Relaxed structures: Cs3K2AuBi2

Shear strain was applied to Cs3K2AuBi2 between [0001] and [11-20]. The strain is the decrease of the right angle between them, in hundredths of a radian. Indices refer to the conventional cell of the ordered crystal (R-3m). Only the atoms relaxed in the strained cells.

Cs3K2AuBi2 (R-3m), relaxed in r2SCAN (VASP):
{"group": "R-3m", "cell": {"a": 6.33, "c": 29.986}, "sites": [["Au", "3b", 0, 0, 0.5], ["Bi", "6c", 0, 0, 0.4078], ["Cs", "3a", 0, 0, 0], ["Cs", "6c", 0, 0, 0.1385], ["K", "6c", 0, 0, 0.2848]]}

Cs3K2AuBi2 (R-3m), +1.8% shear strain between [0001] and [11-20], relaxed in r2SCAN (VASP):
{"group": "P-1", "cell": {"a": 6.33, "b": 6.33, "c": 10.589, "alpha": 89.51, "beta": 73.12, "gamma": 60.0}, "sites": [["Au", "1g", 0, 0.5, 0.5], ["Bi", "2i", 0.1872, 0.4048, 0.2236], ["Cs", "1a", 0, 0, 0], ["Cs", "2i", 0.2761, 0.8624, 0.5845], ["K", "2i", 0.4283, 0.287, 0.8542]]}

Cs3K2AuBi2 (R-3m), +1.8% shear strain between [0001] and [11-20], relaxed in PBEsol (GPAW):
{"group": "P-1", "cell": {"a": 6.236, "b": 6.236, "c": 10.464, "alpha": 89.51, "beta": 73.17, "gamma": 60.0}, "sites": [["Au", "1g", 0, 0.5, 0.5], ["Bi", "2i", 0.188, 0.4044, 0.2222], ["Cs", "1a", 0, 0, 0], ["Cs", "2i", 0.274, 0.8636, 0.5875], ["K", "2i", 0.4304, 0.286, 0.8511]]}

Cs3K2AuBi2 (R-3m), +3.6% shear strain between [0001] and [11-20], relaxed in r2SCAN (VASP):
{"group": "P-1", "cell": {"a": 6.33, "b": 6.33, "c": 10.536, "alpha": 89.02, "beta": 73.54, "gamma": 60.01}, "sites": [["Au", "1g", 0, 0.5, 0.5], ["Bi", "2i", 0.1895, 0.4017, 0.2237], ["Cs", "1a", 0, 0, 0], ["Cs", "2i", 0.2755, 0.8633, 0.5841], ["K", "2i", 0.4262, 0.2894, 0.8543]]}

Cs3K2AuBi2 (R-3m), +3.6% shear strain between [0001] and [11-20], relaxed in PBEsol (GPAW):
{"group": "P-1", "cell": {"a": 6.237, "b": 6.237, "c": 10.412, "alpha": 89.02, "beta": 73.59, "gamma": 60.01}, "sites": [["Au", "1g", 0, 0.5, 0.5], ["Bi", "2i", 0.1905, 0.4013, 0.2223], ["Cs", "1a", 0, 0, 0], ["Cs", "2i", 0.2732, 0.8646, 0.5872], ["K", "2i", 0.4283, 0.2883, 0.851]]}

Cs3K2AuBi2 (R-3m), +5.4% shear strain between [0001] and [11-20], relaxed in r2SCAN (VASP):
{"group": "P-1", "cell": {"a": 6.33, "b": 6.33, "c": 10.484, "alpha": 88.53, "beta": 73.97, "gamma": 60.02}, "sites": [["Au", "1g", 0, 0.5, 0.5], ["Bi", "2i", 0.1917, 0.3985, 0.2238], ["Cs", "1a", 0, 0, 0], ["Cs", "2i", 0.275, 0.8641, 0.5837], ["K", "2i", 0.4241, 0.2919, 0.8543]]}

Cs3K2AuBi2 (R-3m), +5.4% shear strain between [0001] and [11-20], relaxed in PBEsol (GPAW):
{"group": "P-1", "cell": {"a": 6.237, "b": 6.237, "c": 10.361, "alpha": 88.53, "beta": 74.02, "gamma": 60.02}, "sites": [["Au", "1g", 0, 0.5, 0.5], ["Bi", "2i", 0.1926, 0.398, 0.2225], ["Cs", "1a", 0, 0, 0], ["Cs", "2i", 0.2726, 0.8655, 0.5868], ["K", "2i", 0.4264, 0.2908, 0.851]]}
